Relaxed surfaces of Pd2Bi (I4/mmm)

Miller indices refer to the conventional cell with roughly a = 3.6 Å, c = 8.7 Å. A slab's termination, or an adsorbate's site, needn't be the most stable one. Unless it was free, the lattice is the bulk crystal's, which may come from another functional.

A (110) slab (6 Bi and 12 Pd atoms), relaxed in r2SCAN:
18
Lattice="4.9743 0 0 -2.3472 4.3857 0 0 0 27.2409" pbc="T T F"
Bi 0 0 7.209
Pd 2.528 1.465 7.343
Pd 0.099 2.92 7.343
Pd 3.756 0.73 9.742
Pd -1.129 3.656 9.742
Bi 1.314 2.193 9.838
Bi 0 0 12.334
Pd 2.567 1.442 12.335
Pd 0.06 2.944 12.335
Pd 3.721 0.751 14.906
Bi 1.314 2.193 14.907
Pd -1.094 3.635 14.906
Bi 0 0 17.403
Pd 2.532 1.463 17.499
Pd 0.095 2.923 17.499
Pd 3.76 0.728 19.898
Pd -1.133 3.658 19.898
Bi 1.314 2.193 20.032

A (211) slab (10 Bi and 20 Pd atoms), relaxed in r2SCAN with the first 12 atoms held:
30
Lattice="4.9743 0 0 1.0337 7.0577 0 0 0 29.82" pbc="T T F"
Bi 1.034 5.206 11.995
Pd 3.45 6.555 12.519
Pd 4.905 0.887 13.059
Bi 2.347 2.236 13.584
Pd 4.764 3.585 14.108
Pd 2.278 4.975 14.648
Bi 4.694 6.324 15.172
Pd 1.103 0.616 15.696
Pd 3.592 2.005 16.236
Bi 1.034 3.355 16.761
Pd 3.45 4.704 17.285
Pd 0.965 6.093 17.825
Bi 4.908 0.444 7.325
Pd 2.397 1.425 8.081
Pd 4.808 2.93 8.499
Bi 2.269 4.203 8.65
Pd 4.647 5.762 8.997
Pd 2.168 6.79 9.935
Bi 3.683 1.17 10.53
Pd 1.199 2.523 10.939
Pd 3.628 4.059 11.105
Bi 2.433 0.299 18.363
Pd 2.421 2.887 19.163
Pd 5.04 1.372 19.521
Bi 4.526 4.356 19.961
Pd 2.022 5.607 20.348
Pd 4.484 6.795 21.13
Pd 1.301 3.228 21.636
Pd 3.711 2.319 21.776
Bi 1.039 0.614 22.139

A (112) slab (7 Bi and 14 Pd atoms), relaxed in r2SCAN with the first 9 atoms held:
21
Lattice="4.9743 0 0 0 5.1123 0 0 0 29.108" pbc="T T F"
Pd 4.764 0 11.616
Bi 1.034 2.556 12.361
Pd 2.278 0 13.107
Pd 3.45 2.556 13.809
Bi 4.694 0 14.554
Pd 0.965 2.556 15.299
Pd 2.136 0 16.001
Bi 3.381 2.556 16.747
Pd 4.625 0 17.492
Pd 2.402 0 7.585
Bi 3.857 2.556 7.744
Pd 4.866 0 8.804
Pd 1.375 2.556 9.028
Bi 2.313 0 10.248
Pd 3.808 2.556 10.577
Pd 0.607 2.556 18.531
Bi 2.101 0 18.86
Pd 3.039 2.556 20.08
Pd 4.523 0 20.304
Bi 0.558 2.556 21.364
Pd 2.012 0 21.523

A (213) slab (10 Bi and 20 Pd atoms), relaxed in r2SCAN with the first 12 atoms held:
30
Lattice="4.9743 0 0 1.3136 7.9759 0 0 0 27.138" pbc="T T F"
Pd 1.103 6.372 11.447
Pd 3.592 1.047 11.475
Bi 2.347 3.71 11.461
Bi 1.034 0.649 12.866
Pd 4.764 3.312 12.852
Pd 3.592 5.962 12.88
Pd 3.45 0.251 14.258
Pd 2.278 2.902 14.286
Bi 1.034 5.564 14.272
Bi 4.694 2.504 15.677
Pd 3.45 5.166 15.663
Pd 2.278 7.817 15.691
Bi 5.038 5.219 7.224
Pd 1.083 2.546 7.611
Pd 3.478 7.674 7.583
Pd 2.571 4.78 8.49
Bi 3.582 1.88 8.627
Pd 6.045 7.275 8.722
Pd 5.019 4.132 9.87
Pd 1.093 1.418 10.119
Bi 3.613 6.752 10.158
Pd 0.975 4.795 17.019
Bi 4.742 7.437 16.98
Pd 2.023 2.082 17.268
Pd 2.31 6.914 18.416
Bi 3.459 4.334 18.511
Pd 4.47 1.434 18.648
Pd 0.984 3.668 19.527
Pd 4.877 6.515 19.555
Bi 2.003 0.995 19.914
